Relaxed surfaces of Ir16Ge19B (P1)

Miller indices refer to the conventional cell with roughly a = 5.6 Å, b = 5.6 Å, c = 18.2 Å, alpha = 90.0°, beta = 90.0°, gamma = 90.0°. A slab's termination, or an adsorbate's site, needn't be the most stable one. Unless it was free, the lattice is the bulk crystal's, which may come from another functional.

A (01-3) slab (2 B, 38 Ge and 32 Ir atoms), relaxed in r2SCAN with the first 35 atoms held:
72
Lattice="5.6032 0 0 -0.0835 24.7041 0 0 0 23.608" pbc="T T F"
Ge 1.882 17.995 9.99
Ge 4.18 12.672 10.116
Ir 2.665 7.542 10.164
Ge 3.711 22.664 10.239
Ir 5.524 3.844 10.434
Ir 5.501 24.347 10.421
Ge 1.813 5.325 10.476
Ge 0.991 14.73 10.564
Ir 2.719 20.451 10.678
Ir 2.782 0.183 10.919
Ge 3.812 9.595 10.873
Ge 4.713 19.146 11.148
Ir 5.537 16.889 11.241
Ge 1.109 1.9 11.328
Ge 1.369 11.566 11.324
Ge 4.722 6.45 11.421
Ir 5.519 21.431 11.574
Ir 2.758 13.45 11.915
Ge 3.684 3.83 12.069
Ge 1.704 8.301 12.314
Ir 2.735 17.992 12.252
Ge 1.156 23.42 12.284
Ge 3.591 15.741 12.457
Ge 4.469 0.728 12.57
Ir 5.564 9.994 12.584
Ir -0.047 14.356 12.749
Ir 2.644 6.086 12.804
Ge 1.728 20.212 12.923
Ir 2.773 10.491 13.048
Ir 0.05 2.896 13.336
Ge 4.508 12.217 13.325
B 0.931 4.874 13.469
Ge 0.759 16.977 13.501
Ge 4.312 22.334 13.515
Ir 0.017 6.908 13.678
Ge 0.993 15.891 7.594
Ir 2.841 17.33 7.971
Ge 3.614 19.595 8.061
Ir 2.595 21.765 8.21
Ge 1.791 12.167 8.291
Ge 4.493 8.58 8.375
Ir -0.042 13.825 8.527
Ge 4.164 4.79 8.571
Ir 5.512 18.199 8.602
Ir 2.57 9.974 8.814
Ir 2.687 14.368 8.8
Ge 1.579 23.796 8.859
Ge 4.421 16.016 9.166
Ge 0.759 20.508 9.225
Ir 0.044 6.681 9.293
B 1.028 8.691 9.34
Ge 4.575 1.639 9.514
Ir -0.001 10.714 9.51
Ir 2.745 3.149 9.987
Ge 4.007 8.661 14.097
Ir 2.649 23.979 14.077
Ir 2.632 3.707 14.219
Ge 1.836 14.389 14.261
Ge 3.852 18.84 14.341
Ge 1.805 1.472 14.446
Ir 5.463 24.645 14.546
Ge 1.097 11.095 14.651
Ir 0.017 20.471 14.687
Ir 2.792 16.615 14.839
Ge 4.312 5.309 14.861
Ir 2.785 21.029 14.951
Ge 4.31 1.928 15.329
Ir 0.047 13.121 15.306
Ge 0.953 22.625 15.347
Ir 5.432 17.528 15.551
Ge 4.635 15.265 15.656
Ge 1.68 18.986 15.884

A (01-3) slab (2 B, 38 Ge and 32 Ir atoms), relaxed in r2SCAN with the first 46 atoms held:
72
Lattice="5.6032 0 0 -0.0835 24.7041 0 0 0 23.608" pbc="T T F"
Ge 1.68 18.986 6.474
Ge 4.635 15.265 6.702
Ir 5.432 17.528 6.807
Ge 4.31 1.928 7.029
Ge 0.953 22.625 7.011
Ir 0.047 13.121 7.052
Ir 2.785 21.029 7.407
Ge 4.312 5.309 7.497
Ir 2.792 16.615 7.519
Ge 1.097 11.095 7.707
Ir 0.017 20.471 7.672
Ir 5.463 24.645 7.812
Ge 1.805 1.472 7.912
Ge 3.852 18.84 8.017
Ir 2.632 3.707 8.139
Ge 1.836 14.389 8.097
Ge 4.007 8.661 8.261
Ir 2.649 23.979 8.281
Ir 0.017 6.908 8.68
Ge 4.312 22.334 8.843
B 0.931 4.874 8.889
Ge 0.759 16.977 8.857
Ir 0.05 2.896 9.022
Ge 4.508 12.217 9.033
Ir 2.773 10.491 9.31
Ge 1.728 20.212 9.435
Ir 2.644 6.086 9.554
Ir -0.047 14.356 9.609
Ge 4.469 0.728 9.788
Ir 5.564 9.994 9.774
Ge 3.591 15.741 9.901
Ge 1.704 8.301 10.044
Ir 2.735 17.992 10.106
Ge 1.156 23.42 10.074
Ge 3.684 3.83 10.289
Ir 2.758 13.45 10.443
Ir 5.519 21.431 10.784
Ge 4.722 6.45 10.937
Ge 1.109 1.9 11.03
Ge 1.369 11.566 11.034
Ir 5.537 16.889 11.117
Ge 4.713 19.146 11.21
Ir 2.782 0.183 11.439
Ge 3.812 9.595 11.485
Ir 2.719 20.451 11.681
Ge 0.991 14.73 11.794
Ir 5.464 24.398 11.928
Ir 5.489 3.924 12.032
Ge 1.817 5.384 11.957
Ge 3.72 22.66 12.135
Ir 2.635 7.615 12.253
Ge 1.89 18.107 12.348
Ir 2.711 3.185 12.368
Ge 3.907 12.576 12.492
Ge 4.557 1.693 12.849
Ir -0.025 10.751 12.896
B 1.013 8.778 13.033
Ir 0.011 6.77 13.074
Ge 0.747 20.545 13.134
Ge 4.368 16.058 13.161
Ir 2.582 10.115 13.501
Ge 1.557 23.806 13.479
Ir 2.622 14.439 13.618
Ir 5.496 18.236 13.741
Ge 4.12 4.888 13.833
Ir 5.477 13.889 13.827
Ge 4.462 8.664 14.026
Ge 1.654 12.236 14.152
Ir 2.584 21.784 14.152
Ir 2.811 17.384 14.375
Ge 3.623 19.632 14.383
Ge 0.929 15.968 14.731

A (01-3) slab with H2O added as an adsorbate (2 B, 38 Ge, 2 H, 32 Ir and 1 O atoms), relaxed in r2SCAN with the first 46 atoms held:
75
Lattice="5.6032 0 0 -0.0835 24.7041 0 0 0 23.608" pbc="T T F"
Ge 1.68 18.986 6.474
Ge 4.635 15.265 6.702
Ir 5.432 17.528 6.807
Ge 4.31 1.928 7.029
Ge 0.953 22.625 7.011
Ir 0.047 13.121 7.052
Ir 2.785 21.029 7.407
Ge 4.312 5.309 7.497
Ir 2.792 16.615 7.519
Ge 1.097 11.095 7.707
Ir 0.017 20.471 7.672
Ir 5.463 24.645 7.812
Ge 1.805 1.472 7.912
Ge 3.852 18.84 8.017
Ir 2.632 3.707 8.139
Ge 1.836 14.389 8.097
Ge 4.007 8.661 8.261
Ir 2.649 23.979 8.281
Ir 0.017 6.908 8.68
Ge 4.312 22.334 8.843
B 0.931 4.874 8.889
Ge 0.759 16.977 8.857
Ir 0.05 2.896 9.022
Ge 4.508 12.217 9.033
Ir 2.773 10.491 9.31
Ge 1.728 20.212 9.435
Ir 2.644 6.086 9.554
Ir -0.047 14.356 9.609
Ge 4.469 0.728 9.788
Ir 5.564 9.994 9.774
Ge 3.591 15.741 9.901
Ge 1.704 8.301 10.044
Ir 2.735 17.992 10.106
Ge 1.156 23.42 10.074
Ge 3.684 3.83 10.289
Ir 2.758 13.45 10.443
Ir 5.519 21.431 10.784
Ge 4.722 6.45 10.937
Ge 1.109 1.9 11.03
Ge 1.369 11.566 11.034
Ir 5.537 16.889 11.117
Ge 4.713 19.146 11.21
Ir 2.782 0.183 11.439
Ge 3.812 9.595 11.485
Ir 2.719 20.451 11.681
Ge 0.991 14.73 11.794
Ir 5.462 24.388 11.93
Ir 5.495 3.917 12.034
Ge 1.821 5.377 11.953
Ir 2.639 7.606 12.248
Ge 3.727 22.652 12.157
Ge 1.883 18.059 12.338
Ir 2.718 3.178 12.368
Ge 3.908 12.562 12.493
Ge 4.566 1.688 12.852
Ir -0.02 10.744 12.896
B 1.016 8.767 13.03
Ir 0.015 6.758 13.074
Ge 0.723 20.514 13.096
Ge 4.377 16.027 13.156
Ge 1.593 23.805 13.434
Ir 2.585 10.1 13.502
Ir 2.626 14.428 13.613
Ir 5.518 18.201 13.749
Ge 4.118 4.879 13.832
Ir 5.484 13.864 13.826
Ge 4.469 8.656 14.018
Ge 3.595 19.594 14.148
Ge 1.673 12.222 14.159
Ir 2.544 21.758 14.177
Ir 2.812 17.351 14.368
Ge 0.926 15.942 14.727
O 1.874 21.502 16.33
H 1.678 20.555 16.389
H 1.02 21.944 16.4

A (01-3) slab with H2O added as an adsorbate (2 B, 38 Ge, 2 H, 32 Ir and 1 O atoms), relaxed in r2SCAN with the first 46 atoms held:
75
Lattice="5.6032 0 0 -0.0835 24.7041 0 0 0 23.608" pbc="T T F"
Ge 1.68 18.986 6.474
Ge 4.635 15.265 6.702
Ir 5.432 17.528 6.807
Ge 4.31 1.928 7.029
Ge 0.953 22.625 7.011
Ir 0.047 13.121 7.052
Ir 2.785 21.029 7.407
Ge 4.312 5.309 7.497
Ir 2.792 16.615 7.519
Ge 1.097 11.095 7.707
Ir 0.017 20.471 7.672
Ir 5.463 24.645 7.812
Ge 1.805 1.472 7.912
Ge 3.852 18.84 8.017
Ir 2.632 3.707 8.139
Ge 1.836 14.389 8.097
Ge 4.007 8.661 8.261
Ir 2.649 23.979 8.281
Ir 0.017 6.908 8.68
Ge 4.312 22.334 8.843
B 0.931 4.874 8.889
Ge 0.759 16.977 8.857
Ir 0.05 2.896 9.022
Ge 4.508 12.217 9.033
Ir 2.773 10.491 9.31
Ge 1.728 20.212 9.435
Ir 2.644 6.086 9.554
Ir -0.047 14.356 9.609
Ge 4.469 0.728 9.788
Ir 5.564 9.994 9.774
Ge 3.591 15.741 9.901
Ge 1.704 8.301 10.044
Ir 2.735 17.992 10.106
Ge 1.156 23.42 10.074
Ge 3.684 3.83 10.289
Ir 2.758 13.45 10.443
Ir 5.519 21.431 10.784
Ge 4.722 6.45 10.937
Ge 1.109 1.9 11.03
Ge 1.369 11.566 11.034
Ir 5.537 16.889 11.117
Ge 4.713 19.146 11.21
Ir 2.782 0.183 11.439
Ge 3.812 9.595 11.485
Ir 2.719 20.451 11.681
Ge 0.991 14.73 11.794
Ir 5.463 24.405 11.934
Ir 5.489 3.923 12.032
Ge 1.819 5.381 11.952
Ge 3.721 22.666 12.064
Ir 2.636 7.611 12.252
Ge 1.882 18.07 12.337
Ir 2.711 3.182 12.369
Ge 3.905 12.572 12.495
Ge 4.56 1.702 12.86
Ir -0.024 10.747 12.899
B 1.014 8.773 13.032
Ir 0.013 6.766 13.074
Ge 0.769 20.561 13.142
Ge 4.373 16.045 13.158
Ge 1.566 23.795 13.45
Ir 2.583 10.112 13.498
Ir 2.623 14.437 13.62
Ge 4.12 4.887 13.836
Ir 5.48 13.885 13.826
Ir 5.527 18.211 13.751
Ge 4.464 8.662 14.022
Ge 1.659 12.232 14.157
Ge 3.597 19.604 14.161
Ir 2.668 21.818 14.152
Ir 2.81 17.363 14.37
Ge 0.914 15.965 14.742
H 4.587 23.486 15.011
O 4.2 22.77 15.542
H 4.931 22.151 15.673

A (01-3) slab with NH3 added as an adsorbate (2 B, 38 Ge, 3 H, 32 Ir and 1 N atoms), relaxed in r2SCAN with the first 46 atoms held:
76
Lattice="5.6032 0 0 -0.0835 24.7041 0 0 0 23.608" pbc="T T F"
Ge 1.68 18.986 6.474
Ge 4.635 15.265 6.702
Ir 5.432 17.528 6.807
Ge 4.31 1.928 7.029
Ge 0.953 22.625 7.011
Ir 0.047 13.121 7.052
Ir 2.785 21.029 7.407
Ge 4.312 5.309 7.497
Ir 2.792 16.615 7.519
Ge 1.097 11.095 7.707
Ir 0.017 20.471 7.672
Ir 5.463 24.645 7.812
Ge 1.805 1.472 7.912
Ge 3.852 18.84 8.017
Ir 2.632 3.707 8.139
Ge 1.836 14.389 8.097
Ge 4.007 8.661 8.261
Ir 2.649 23.979 8.281
Ir 0.017 6.908 8.68
Ge 4.312 22.334 8.843
B 0.931 4.874 8.889
Ge 0.759 16.977 8.857
Ir 0.05 2.896 9.022
Ge 4.508 12.217 9.033
Ir 2.773 10.491 9.31
Ge 1.728 20.212 9.435
Ir 2.644 6.086 9.554
Ir -0.047 14.356 9.609
Ge 4.469 0.728 9.788
Ir 5.564 9.994 9.774
Ge 3.591 15.741 9.901
Ge 1.704 8.301 10.044
Ir 2.735 17.992 10.106
Ge 1.156 23.42 10.074
Ge 3.684 3.83 10.289
Ir 2.758 13.45 10.443
Ir 5.519 21.431 10.784
Ge 4.722 6.45 10.937
Ge 1.109 1.9 11.03
Ge 1.369 11.566 11.034
Ir 5.537 16.889 11.117
Ge 4.713 19.146 11.21
Ir 2.782 0.183 11.439
Ge 3.812 9.595 11.485
Ir 2.719 20.451 11.681
Ge 0.991 14.73 11.794
Ir 5.46 24.385 11.93
Ir 5.496 3.915 12.034
Ge 1.823 5.374 11.953
Ge 3.725 22.648 12.138
Ir 2.64 7.603 12.248
Ge 1.881 18.057 12.338
Ir 2.72 3.175 12.369
Ge 3.908 12.559 12.492
Ge 4.567 1.686 12.856
Ir -0.02 10.741 12.895
B 1.016 8.764 13.03
Ir 0.015 6.755 13.074
Ge 0.726 20.505 13.107
Ge 4.376 16.021 13.151
Ge 1.598 23.788 13.417
Ir 2.585 10.097 13.504
Ir 2.626 14.422 13.61
Ir 5.512 18.198 13.748
Ge 4.121 4.874 13.834
Ir 5.485 13.86 13.826
Ge 4.47 8.653 14.017
Ge 1.672 12.218 14.16
Ge 3.583 19.589 14.155
Ir 2.547 21.754 14.195
Ir 2.812 17.34 14.364
Ge 0.923 15.938 14.726
N 2.038 21.663 16.303
H 1.422 20.862 16.409
H 1.547 22.489 16.619
H 2.837 21.513 16.908
